Relaxed structures: R-3m Sb2Te3(0001) on P-3m1 SrZn2As2(0001)

1 cell of Sb2Te3(0001) on 1 of SrZn2As2(0001), with [2-1-10] along [11-20]; the film is strained by −1.9% and −1.9% in the plane and +1.9% along its normal. The learned potential PET-MAD placed the film on the substrate, for up to three pairs of terminations. DFT then relaxed up to 6 Å on each side of the interface, with the rest of the substrate held and the rest of the film rigid, and the same atoms of each slab alone.

The interface (8 As, 6 Sb, 4 Sr, 9 Te and 8 Zn atoms), relaxed in r2SCAN+rVV10:
35
Lattice="4.2022 0 0 -2.1011 3.6392 0 0 0 71.68" pbc="T T F"
Zn 2.1 1.214 6.75
As -0.003 2.425 7.098
Sr 0 0.004 9.204
As 2.101 1.213 11.175
Zn 0 2.426 11.895
Zn 2.101 1.213 13.764
As 0 2.426 14.484
Sr 0 0 16.453
As 2.101 1.213 18.422
Zn 0 2.426 19.142
Zn 2.101 1.213 21.011
As 0 2.426 21.731
Sr 0 0 23.7
As 2.101 1.213 25.669
Zn 0 2.426 26.389
Zn 2.101 1.213 28.257
As 0.001 2.426 28.973
Sr -2.1 3.638 30.94
As 2.103 1.211 32.986
Zn 0.002 2.423 33.462
Te 0.015 2.434 36.309
Sb 0.016 0.006 38.04
Te 2.112 1.216 40.043
Sb 0.008 2.43 42.057
Te 0.008 0.004 43.791
Te 2.109 1.217 46.877
Sb 0.008 2.43 48.611
Te 0.008 0.004 50.623
Sb 2.109 1.217 52.634
Te 0.008 2.43 54.368
Te 0.008 0.004 57.455
Sb 2.109 1.217 59.189
Te 0.007 2.433 61.196
Sb 0.008 0.009 63.205
Te 2.111 1.222 64.931

The strained slab of R-3m Sb2Te3(0001) alone (6 Sb and 9 Te atoms), relaxed in r2SCAN+rVV10:
15
Lattice="4.2022 0 0 -2.1011 3.6392 0 0 0 43.2" pbc="T T F"
Te 0.011 2.422 7.293
Sb -2.09 3.638 9.018
Te 2.111 1.213 11.026
Sb 0.011 2.424 13.034
Te -2.09 3.637 14.767
Te 2.112 1.211 17.854
Sb 0.011 2.424 19.588
Te -2.09 3.637 21.599
Sb 2.112 1.211 23.611
Te 0.011 2.424 25.345
Te -2.09 3.637 28.432
Sb 2.112 1.211 30.165
Te 0.01 2.427 32.173
Sb 0.011 0.004 34.181
Te 2.114 1.216 35.907
